Relaxed structures from a DFT study of the aqueous cleavage of the Hf-O bond of Hf(OH)3-OHf(OH)3 (a cluster model of HfO2) by HF2⁻; 2 further explicit waters

They can include metastable forms and fragments. Learned potentials proposed many of the starting structures.

The reactants' complex (2 F, 11 H, 2 Hf and 9 O atoms, charge -1, singlet), relaxed in B3LYP-D4 in a continuum of water:
24
pbc="F F F"
O -2.288 2.701 2.89
Hf -1.703 1.757 1.223
O -3.099 0.703 0.295
O -0.933 2.942 -0.222
O -0.224 0.527 1.618
Hf 1.141 -0.401 0.493
O 2.583 0.998 0.525
O -0.318 -1.983 -0.175
O 1.898 -1.709 1.822
F 1.106 -3.5 -1.603
F -1.958 -0.701 -1.647
O 2.356 -1.428 -1.154
O 0.205 0.635 -1.353
H -3.203 2.805 3.187
H -2.781 0.129 -0.452
H -0.393 3.725 -0.041
H 0.142 -2.687 -0.742
H -1.05 -1.592 -0.747
H 1.407 -2.441 2.219
H 3.393 1.013 -0.002
H 2.508 -0.917 -1.964
H 1.921 -2.323 -1.435
H -0.046 1.565 -1.139
H -0.663 0.18 -1.594

The products' complex (2 F, 11 H, 2 Hf and 9 O atoms, charge -1, singlet), relaxed in B3LYP-D4 in a continuum of water:
24
pbc="F F F"
O 0.245 -0.396 4.062
Hf 0.618 -0.947 2.156
O -1.244 -1.15 1.503
O 1.466 0.833 1.554
O 1.39 -1.496 0.093
Hf -0.825 1.119 -2.109
O -1.824 -0.338 -1.015
O 0.97 0.051 -1.868
O -1.502 0.373 -3.871
F -2.265 2.528 -1.838
F 0.267 2.51 -3.124
O 1.514 -2.672 2.726
O -0.188 2.013 -0.103
H -0.374 0.289 4.351
H -1.479 -0.862 0.578
H 1.688 1.476 2.243
H -2.343 -1.034 -1.441
H 1.806 0.434 -2.169
H -2.12 -0.366 -3.954
H 2.153 -3.15 2.18
H 1.205 -2.398 -0.21
H 1.224 -0.868 -0.714
H -0.84 2.485 0.437
H 0.46 1.567 0.532

An intermediate (2 F, 11 H, 2 Hf and 9 O atoms, charge -1, singlet), relaxed in B3LYP-D4 in a continuum of water:
24
pbc="F F F"
O -1.995 0.36 1.474
Hf -1.455 -1.354 0.454
O -3.121 -1.494 -0.677
O 0.15 -1.314 2.109
O -0.182 -0.77 -0.915
Hf 0.698 0.954 -1.516
O 0.116 1.819 0.565
O 1.563 0.175 -3.175
O -0.981 1.779 -2.289
F 1.769 2.687 -1.608
F 1.806 0.598 2.126
O 2.522 0.239 -0.273
O -1.456 -3.338 0.932
H -2.856 0.757 1.28
H -3.926 -1.985 -0.46
H 0.662 -2.13 2.221
H -0.741 1.426 0.887
H 2.097 0.695 -3.79
H -1.007 2.669 -2.666
H 0.771 1.51 1.25
H 2.363 0.345 0.72
H 3.368 0.671 -0.467
H -0.983 -3.748 1.668
H 0.816 -0.55 2.152

An intermediate (2 F, 11 H, 2 Hf and 9 O atoms, charge -1, singlet), relaxed in B3LYP-D4 in a continuum of water:
24
pbc="F F F"
O 1.797 1.936 2.444
Hf 0.674 0.364 1.837
O -0.818 0.545 3.19
O 1.674 -1.087 2.833
O -0.522 -0.94 0.582
Hf -1.16 -1.174 -1.536
O -1.65 -1.446 -3.498
O -1.444 0.917 -1.596
O 0.888 -0.865 -1.9
F -0.935 -3.181 -1.301
F -3.065 -1.354 -0.835
O 2.124 0.039 0.114
O -0.23 1.885 0.419
H 1.786 2.835 2.09
H -1.625 0.012 3.189
H 2.483 -1.495 2.497
H -0.728 1.543 -0.419
H -2.346 1.266 -1.628
H 1.195 -0.574 -2.77
H -1.848 -0.722 -4.106
H 1.681 -0.307 -0.755
H 2.669 0.803 -0.127
H 0.32 2.634 0.145
H -0.922 -1.633 1.132

An intermediate (2 F, 11 H, 2 Hf and 9 O atoms, charge -1, singlet), relaxed in B3LYP-D4 in a continuum of water:
24
pbc="F F F"
O -0.37 2.24 2.635
Hf 0.179 0.529 1.703
O -0.647 -0.76 3.021
O 2.078 0.463 2.39
O 0.456 -1.159 0.319
Hf 0.139 -1.491 -1.778
O 1.464 0.032 -2.083
O -1.823 -1.076 -1.399
O 0.817 -3.373 -1.58
F -1.156 2.89 -0.804
F -0.181 -1.774 -3.736
O 0.95 1.729 -0.07
O -1.72 0.816 0.492
H -1.226 2.68 2.546
H -0.717 -1.715 2.885
H 2.826 0.914 1.978
H -1.858 0.101 -0.192
H -2.451 -0.918 -2.119
H 1.092 -3.758 -0.737
H 1.569 0.435 -2.957
H 0.181 2.292 -0.427
H 1.229 1.157 -0.839
H -1.633 1.677 -0.045
H 0.802 -1.931 0.793
